Relaxed structures: Cmc21 Sr2Nb2O7(010) on I4/mmm Sr2TiO4(001)

2 cells of Sr2Nb2O7(010) on 3 of Sr2TiO4(001), with [100] along [010]; the film is strained by +1.9% and −2.0% in the plane and +0.3% along its normal. The learned potential PET-MAD placed the film on the substrate, for up to three pairs of terminations. DFT then relaxed up to 6 Å on each side of the interface, with the rest of the substrate held and the rest of the film rigid, and the same atoms of each slab alone.

The interface (16 Nb, 92 O, 34 Sr and 9 Ti atoms), relaxed in r2SCAN+rVV10:
151
Lattice="3.8813 0 0 0 11.6439 0 0 0 57.6" pbc="T T F"
O 3.874 -0.001 7.094
O 3.874 3.88 7.094
O 3.874 7.762 7.094
Sr 1.946 1.946 7.261
Sr 1.946 5.828 7.261
Sr 1.946 9.709 7.261
Ti 0.002 0.004 9.034
O 1.937 0.001 9.048
O 3.878 1.942 9.046
Ti 0.002 3.885 9.034
O 1.937 3.882 9.048
O 3.878 5.823 9.046
Ti 0.002 7.767 9.034
O 1.937 7.764 9.048
O 3.878 9.704 9.046
Sr 1.942 1.944 10.893
Sr 1.942 5.825 10.893
Sr 1.942 9.706 10.893
O 3.876 0.001 11.048
O 3.876 3.882 11.048
O 3.876 7.764 11.048
O 1.941 1.941 13.36
O 1.941 5.822 13.36
O 1.941 9.703 13.36
Sr 0 0 13.519
Sr 0 3.881 13.519
Sr 0 7.763 13.519
O 1.941 0 15.35
O 0 1.941 15.35
Ti 1.941 1.941 15.35
O 1.941 3.881 15.35
O 0 5.822 15.35
Ti 1.941 5.822 15.35
O 1.941 7.763 15.35
O 0 9.703 15.35
Ti 1.941 9.703 15.35
Sr 0 0 17.181
Sr 0 3.881 17.181
Sr 0 7.763 17.181
O 1.941 1.941 17.34
O 1.941 5.822 17.34
O 1.941 9.703 17.34
O 0 11.603 19.559
O 0.001 3.975 19.704
O 0.001 7.651 19.711
Sr 1.942 1.993 19.786
Sr 1.942 9.699 19.776
Sr 1.942 5.786 19.854
Ti 0.002 0.017 21.538
O 1.941 0.003 21.507
O 0.001 1.939 21.51
O 0.001 9.683 21.544
Ti 0 3.872 21.749
O 1.942 3.893 21.721
O 1.942 7.742 21.698
Ti 0.001 7.769 21.671
O 0.002 5.816 21.899
Sr 1.942 9.813 23.315
O 0.001 0.007 23.443
Sr 1.942 1.804 23.383
Sr 1.943 5.915 23.61
O 0.001 3.562 23.679
O 0.001 7.963 23.728
O 1.942 4.495 25.757
O 1.942 10.198 25.751
O 1.942 1.443 26.017
Sr 0.001 3.091 26.137
O 1.942 7.199 26.163
Sr 0.002 8.714 26.151
Nb 1.943 11.55 27.003
Nb 1.943 5.691 27.163
O 0.002 11.318 27.392
O 0.002 5.431 27.507
O 1.942 3.678 28.431
O 1.942 9.521 28.437
O 1.942 0.787 28.925
O 1.942 6.591 29.02
Nb 1.942 2.538 29.856
Nb 1.942 8.386 29.863
Sr 0.001 5.482 30.145
Sr 0.002 11.293 30.055
O 0.001 2.319 30.162
O 0.001 8.162 30.157
O 1.944 3.951 31.215
O 1.944 9.773 31.215
O 1.94 1.046 31.699
O 1.94 6.868 31.699
Sr 0 2.572 32.799
O 0 5.252 32.756
Sr 0 8.394 32.799
O 0 11.074 32.756
Nb 1.94 5.478 33.059
Nb 1.94 11.299 33.059
O 1.94 3.675 33.933
O 1.94 9.498 33.933
O 1.94 0.764 34.496
O 1.94 6.586 34.496
O 0.001 2.491 35.462
O 0.001 8.313 35.462
Nb 1.941 2.769 35.798
Nb 1.941 8.591 35.798
O 1.941 4.288 36.79
O 1.941 10.11 36.79
Sr 0.001 0.086 36.967
Sr 0.001 5.908 36.967
O 1.942 1.565 37.229
O 1.942 7.387 37.229
O 0.002 4.472 39.051
O 0.002 10.294 39.051
Sr 1.942 2.99 39.314
Sr 1.942 8.812 39.314
O 0 1.371 39.486
O 0 7.193 39.486
Nb 3.881 5.676 40.481
Nb 3.881 11.498 40.481
O 1.941 5.405 40.817
O 1.941 11.227 40.817
O 3.88 3.683 41.788
O 3.88 9.505 41.788
O 0.001 0.768 42.347
O 0.001 6.59 42.347
Nb 0 2.568 43.221
Nb 0 8.39 43.221
O 1.941 2.345 43.52
Sr 1.941 5.481 43.478
O 1.941 8.167 43.52
Sr 1.941 11.303 43.478
O 0.003 3.951 44.585
O 0.003 9.773 44.585
O 0 1.046 45.07
O 0 6.868 45.07
O 1.942 5.244 46.12
O 1.942 11.066 46.12
Sr 1.942 2.559 46.195
Sr 1.942 8.381 46.195
Nb 0.003 5.446 46.414
Nb 0.003 11.268 46.414
O 0 3.682 47.302
O 0 9.504 47.302
O 0.001 0.733 47.866
O 0.001 6.555 47.866
O 1.942 2.597 48.845
O 1.942 8.419 48.845
Nb 0.004 2.877 49.263
Nb 0.004 8.699 49.263
Sr 1.943 0.182 49.845
Sr 1.943 6.004 49.845
O 0.004 4.448 50.149
O 0.004 10.27 50.149
O 0.002 1.563 50.532
O 0.002 7.385 50.532

The strained slab of Cmc21 Sr2Nb2O7(010) alone (16 Nb, 56 O and 16 Sr atoms), relaxed in r2SCAN+rVV10:
88
Lattice="3.8813 0 0 0 11.6439 0 0 0 38.4" pbc="T T F"
O 1.942 4.447 6.806
O 1.942 10.269 6.806
O 1.943 1.496 7.199
O 1.943 7.318 7.199
Sr 0.002 3.053 7.478
Sr 0.002 8.875 7.478
Nb 1.943 5.747 8.086
Nb 1.943 11.569 8.086
O 0.002 5.477 8.505
O 0.002 11.299 8.505
O 1.942 3.644 9.484
O 1.942 9.466 9.484
O 1.942 0.763 10.039
O 1.942 6.585 10.039
Nb 1.942 2.518 10.931
Nb 1.942 8.34 10.931
Sr 0.002 5.454 11.148
Sr 0.002 11.276 11.148
O 0.001 2.317 11.222
O 0.001 8.139 11.222
O 1.943 3.939 12.273
O 1.943 9.761 12.273
O 1.94 1.034 12.758
O 1.94 6.856 12.758
O 0 5.24 13.814
O 0 11.062 13.814
Sr 0 2.561 13.858
Sr 0 8.383 13.858
Nb 1.94 5.466 14.118
Nb 1.94 11.288 14.118
O 1.94 3.664 14.991
O 1.94 9.486 14.991
O 1.94 0.753 15.555
O 1.94 6.575 15.555
O 0 2.479 16.52
O 0 8.301 16.52
Nb 1.941 2.758 16.856
Nb 1.941 8.58 16.856
O 1.941 4.276 17.848
O 1.941 10.098 17.848
Sr 0.001 0.074 18.026
Sr 0.001 5.896 18.026
O 1.942 1.554 18.288
O 1.942 7.376 18.288
O 0.002 4.46 20.11
O 0.002 10.282 20.11
Sr 1.942 2.979 20.373
Sr 1.942 8.801 20.373
O 0 1.359 20.545
O 0 7.181 20.545
Nb 3.881 5.664 21.54
Nb 3.881 11.486 21.54
O 1.941 5.393 21.876
O 1.941 11.215 21.876
O 3.879 3.672 22.846
O 3.879 9.494 22.846
O 0.001 0.756 23.405
O 0.001 6.578 23.405
Nb 0 2.557 24.28
Nb 0 8.379 24.28
Sr 1.941 5.47 24.536
Sr 1.941 11.292 24.536
O 1.941 2.334 24.579
O 1.941 8.156 24.579
O 0.003 3.939 25.644
O 0.003 9.761 25.644
O 0 1.034 26.129
O 0 6.856 26.129
O 1.942 5.232 27.178
O 1.942 11.054 27.178
Sr 1.942 2.548 27.254
Sr 1.942 8.37 27.254
Nb 0.003 5.435 27.472
Nb 0.003 11.257 27.472
O 0 3.67 28.361
O 0 9.492 28.361
O 0.001 0.722 28.925
O 0.001 6.544 28.925
O 1.942 2.586 29.904
O 1.942 8.408 29.904
Nb 0.003 2.866 30.322
Nb 0.003 8.688 30.322
Sr 1.943 0.17 30.904
Sr 1.943 5.992 30.904
O 0.004 4.436 31.208
O 0.004 10.258 31.208
O 0.002 1.551 31.591
O 0.002 7.373 31.591
